Relaxed structures: amorphous Fe61P24Ga15

A learned potential made each cell by melting and quenching, and DFT then relaxed it at 0 K.

A cell of the glass, with its volume free (Fe60Ga15P23), relaxed in r2SCAN:
98
Lattice="10.6548 0 0 0 10.6548 0 0 0 10.6548" pbc="T T T"
Fe 0.137 9.248 0.056
P 8.977 10.384 0.131
P 10.246 7.175 0.286
Fe 2.256 8.243 0.366
Fe 0.643 5.371 0.725
Fe 3.288 2.137 0.816
Ga 7.967 5.804 0.793
Fe 0.901 1.005 0.942
Fe 5.896 1.633 0.904
Fe 8.432 8.323 0.911
Fe 3.372 4.561 0.957
P 5.057 6.082 1.029
Fe 3.445 10.359 1.282
Fe 9.79 3.414 1.359
Fe 4.381 8.139 1.554
Fe 6.052 4.182 1.727
P 7.785 2.644 1.775
P 6.492 9.005 1.773
Fe 7.712 0.316 2.042
P 1.13 9.677 2.009
Ga 1.527 3.258 2.09
Ga 2.12 6.466 2.217
P 4.451 1.56 2.623
Fe 6.647 6.766 2.571
P 10.487 4.976 2.818
Ga 10.122 1.493 2.912
Fe 8.191 4.694 3.045
Ga 9.358 9.235 2.97
Fe 5.206 10.225 3.106
Fe 2.344 0.715 3.234
Fe 3.737 3.602 3.219
Fe 4.286 6.075 3.156
Fe 2.696 8.722 3.245
Fe 6.447 2.22 3.546
P 4.771 8.198 3.967
Fe 7.166 8.769 4.128
Ga 5.908 4.517 4.152
Fe 0.578 9.848 4.35
Fe 1.304 4.426 4.419
P 7.901 6.683 4.442
Ga 1.013 7.256 4.473
Fe 8.803 0.504 4.637
P 2.255 2.47 4.589
P 6.59 0.293 4.695
Ga 8.471 3.092 5.014
Fe 9.736 5.611 4.967
Fe 4.406 1.589 5.068
Ga 3.456 5.244 5.2
Fe 0.204 1.791 5.26
Fe 5.74 6.774 5.379
Fe 9.498 8.31 5.365
Ga 2.613 10.393 5.531
Fe 3.336 7.704 5.721
Fe 5.022 9.695 5.745
P 0.087 3.969 6.167
Fe 7.58 9.579 6.428
Fe 6.508 1.642 6.539
Fe 2.603 3.341 6.553
Ga 6.566 4.772 6.567
Fe 1.556 5.981 6.581
Fe 1.103 8.523 6.664
Ga 10.049 10.59 6.654
Fe 7.891 6.946 6.751
P 4.768 3.151 7.177
P 10.146 6.593 7.306
Fe 3.796 1.125 7.484
Fe 8.825 4.645 7.451
Fe 4.152 5.406 7.519
Fe 5.342 7.729 7.635
Fe 3.246 9.476 7.623
Fe 10.146 2.353 7.718
P 2.95 7.301 7.958
Ga 5.706 10.257 7.969
Fe 9.695 8.723 8.14
P 1.687 2 8.175
P 7.937 2.666 8.21
Fe 0.992 4.373 8.235
Fe 8.181 0.247 8.457
P 7.44 8.427 8.63
P 1.295 9.306 8.836
Fe 5.986 1.913 8.96
Ga 6.326 5.712 8.962
Fe 3.383 3.312 9.091
Fe 0.948 7.01 9.103
Fe 10.587 0.539 9.214
Fe 8.765 6.605 9.225
Fe 2.38 0.47 9.632
Ga 9.678 4.261 9.738
Fe 4.001 6.522 9.766
Fe 4.216 9.011 9.776
P 2.216 5.207 9.857
P 4.538 0.608 10.043
Fe 1.035 2.918 10.235
Fe 7.279 3.782 10.154
Fe 8.793 1.886 10.353
Fe 6.701 10.204 10.353
P 5.099 3.453 10.473
Fe 6.227 7.761 10.465

A cell of the glass, with its volume free (Fe62Ga15P25), relaxed in r2SCAN:
102
Lattice="10.811 0 0 0 10.811 0 0 0 10.811" pbc="T T T"
Fe 7.921 1.312 0.095
Fe 10.345 1.997 0.239
P 3.229 3.632 0.321
Fe 5.4 9.114 0.304
Fe 8.005 9.525 0.317
Fe 2.876 5.831 0.533
Ga 5.811 2.669 0.628
Fe 0.691 4.202 0.579
Fe 1.201 10.673 0.556
P 1.401 8.347 0.776
Fe 9.453 5.902 1.038
Ga 6.896 5.048 1.229
P 6.523 0.03 1.253
Fe 3.372 1.669 1.658
P 1.137 1.897 1.739
P 8.1 7.756 1.669
Fe 3.497 8.19 1.821
Ga 8.643 2.716 1.896
Fe 10.034 0.378 1.983
Fe 1.137 6.526 2.082
Fe 5.801 7.468 2.151
Fe 2.262 3.89 2.483
Fe 4.687 10.258 2.498
P 10.609 4.91 2.738
Fe 1.049 9.155 2.723
P 2.528 10.672 2.789
Fe 6.046 1.492 2.923
Ga 3.494 5.976 2.976
Fe 7.185 9.488 3.013
Fe 8.456 4.735 3.234
Fe 10.699 2.811 3.274
Fe 9.844 7.267 3.331
P 4.26 2.812 3.396
Ga 5.926 5.459 3.542
P 9.799 9.568 3.472
Fe 8.54 0.858 3.911
P 4.961 8.518 3.905
P 7.387 2.941 4.018
Fe 0.601 0.496 4.106
P 1.474 7.508 4.087
Fe 1.404 5.158 4.408
Fe 3.518 0.935 4.513
Fe 2.887 9.239 4.633
Fe 4.048 4.531 4.87
P 8.58 6.331 5.035
Fe 5.666 10.641 4.979
Ga 1.801 2.786 5.077
Fe 6.844 7.847 5.076
Fe 9.942 4.278 5.19
P 10.017 1.916 5.257
Fe 0.328 9.099 5.259
P 7.86 9.945 5.255
Fe 7.086 4.703 5.447
Ga 5.208 2.609 5.704
Fe 0.012 6.692 5.681
Fe 7.432 1.643 5.987
Ga 2.847 6.409 5.953
P 5.41 6.033 6.169
Fe 4.678 8.207 6.217
Fe 1.633 0.343 6.282
Fe 9.536 0.101 6.465
Fe 8.949 8.261 6.498
P 3.741 10.266 6.56
Ga 0.743 4.722 7.075
P 7.718 3.573 7.207
Fe 9.007 5.568 7.185
Fe 6.837 9.961 7.232
Fe 9.778 2.809 7.295
Fe 2.331 8.449 7.262
P 0.298 9.599 7.442
Fe 5.048 1.042 7.54
Ga 2.253 2.254 7.721
Ga 4.197 4.041 7.682
Fe 6.804 7.493 7.654
Fe 10.703 7.304 7.976
Fe 6.41 5.162 8.058
Fe 4.329 6.727 8.249
Ga 8.172 1.06 8.351
Fe 4.71 9.302 8.538
Fe 9.052 9.525 8.623
Fe 2.427 10.683 8.599
Fe 0.02 0.769 8.679
P 2.06 6.644 8.675
Fe 6.315 2.737 8.85
P 0.231 3.018 9.191
Fe 2.142 4.416 9.185
Fe 10.147 5.041 9.324
P 6.903 8.939 9.341
P 8.045 5.721 9.351
Fe 4.128 2.23 9.545
Fe 0.698 9.102 9.581
Fe 6.104 0.327 9.664
Ga 8.482 3.406 10.012
Fe 3.046 8.331 10.012
Fe 5.024 4.725 10.063
Ga 9.473 7.716 10.194
Fe 1.914 1.896 10.261
Fe 0.746 6.596 10.425
Fe 6.967 7.071 10.643
P 9.802 10.628 10.564
Ga 3.743 10.775 10.68
P 4.733 6.976 10.79

A cell of the glass, with its volume free (Fe60Ga15P23), relaxed in r2SCAN:
98
Lattice="10.6438 0 0 0 10.6438 0 0 0 10.6438" pbc="T T T"
Fe 4.481 2.689 0.142
P 8.834 4.637 0.136
P 10.024 8.201 0.146
Ga 1.617 10.589 0.127
P 5.006 4.867 0.182
P 3.023 8.048 0.29
Fe 9.336 2.288 0.393
Fe 6.906 3.157 0.39
Fe 6.958 0.626 0.553
Fe 0.211 5.941 0.644
Fe 8.551 6.8 0.939
Fe 1.177 3.556 1.232
Fe 5.505 8.991 1.222
P 8.976 0.221 1.587
Fe 6.129 6.176 1.685
Fe 3.351 9.975 1.707
Fe 0.327 1.268 1.823
Fe 1.428 7.779 1.934
Fe 5.263 1.467 2.106
Fe 3.945 4.331 2.102
P 1.986 5.525 2.102
Fe 3.895 7.044 2.098
Ga 2.807 1.967 2.246
P 7.369 8.114 2.26
Fe 9.602 8.756 2.316
Fe 8.786 4.498 2.389
Fe 8.137 2.096 2.546
P 9.989 6.464 2.745
Ga 6.336 3.679 2.802
P 10.447 3.112 3.039
Fe 7.2 10.301 2.969
Ga 1.328 10.009 3.092
P 4.914 10.183 3.262
Fe 5.648 7.9 3.736
Fe 1.898 4.032 3.783
Ga 7.551 6.067 3.831
Fe 9.682 10.528 3.895
Ga 4.867 5.577 4.069
Fe 2.612 6.467 4.086
Fe 4.3 3.051 4.159
Fe 0.317 7.973 4.222
Fe 3.188 8.886 4.257
Fe 0.886 1.462 4.381
Fe 8.14 8.491 4.413
Fe 3.329 0.81 4.516
Fe 6.305 1.513 4.479
Ga 8.871 1.928 4.9
Ga 0.549 5.76 5.304
Fe 5.495 9.83 5.324
Ga 8.608 4.449 5.419
P 2.508 2.91 5.601
Fe 0.223 3.37 5.63
P 5.963 3.505 5.734
Fe 1.205 9.872 5.654
Fe 7.737 10.528 5.786
P 2.2 7.701 5.944
P 9.71 9.202 5.891
Fe 6.525 5.679 6.045
Fe 4.451 7.366 6.042
P 6.683 8.063 5.987
Fe 3.98 4.57 6.254
Fe 8.827 7.058 6.386
Fe 4.358 2.133 6.744
Ga 3.456 10.331 6.762
Fe 9.902 0.656 6.862
Fe 1.58 1.363 6.939
Fe 7.444 2.197 6.852
Fe 0.345 7.693 7.22
Fe 10.094 5.033 7.352
Ga 5.938 0.308 7.498
P 10.114 2.775 7.718
Fe 1.8 3.737 7.725
P 7.848 5.343 7.798
P 4.99 5.913 7.784
Fe 2.912 7.01 8.133
Fe 6.725 7.314 8.094
P 4.773 8.51 8.072
Ga 8.617 9.026 8.348
Ga 1.17 9.937 8.296
Ga 5.891 2.821 8.706
P 1 5.951 8.731
Fe 3.274 1.31 8.82
Fe 8.294 3.46 8.813
Fe 3.917 4.294 8.811
Ga 8.09 0.922 8.974
Fe 9.378 6.653 9.073
Fe 0.526 1.63 9.33
Fe 3.534 9.558 9.505
Fe 6.204 9.596 9.529
Fe 0.114 4.037 9.702
Fe 1.207 7.942 9.72
P 2.276 3.031 9.95
Fe 6.996 5.496 9.932
Fe 4.778 6.983 9.961
Fe 9.82 10.361 10.219
Fe 2.572 5.46 10.442
P 6.935 7.667 10.355
P 4.71 0.391 10.641
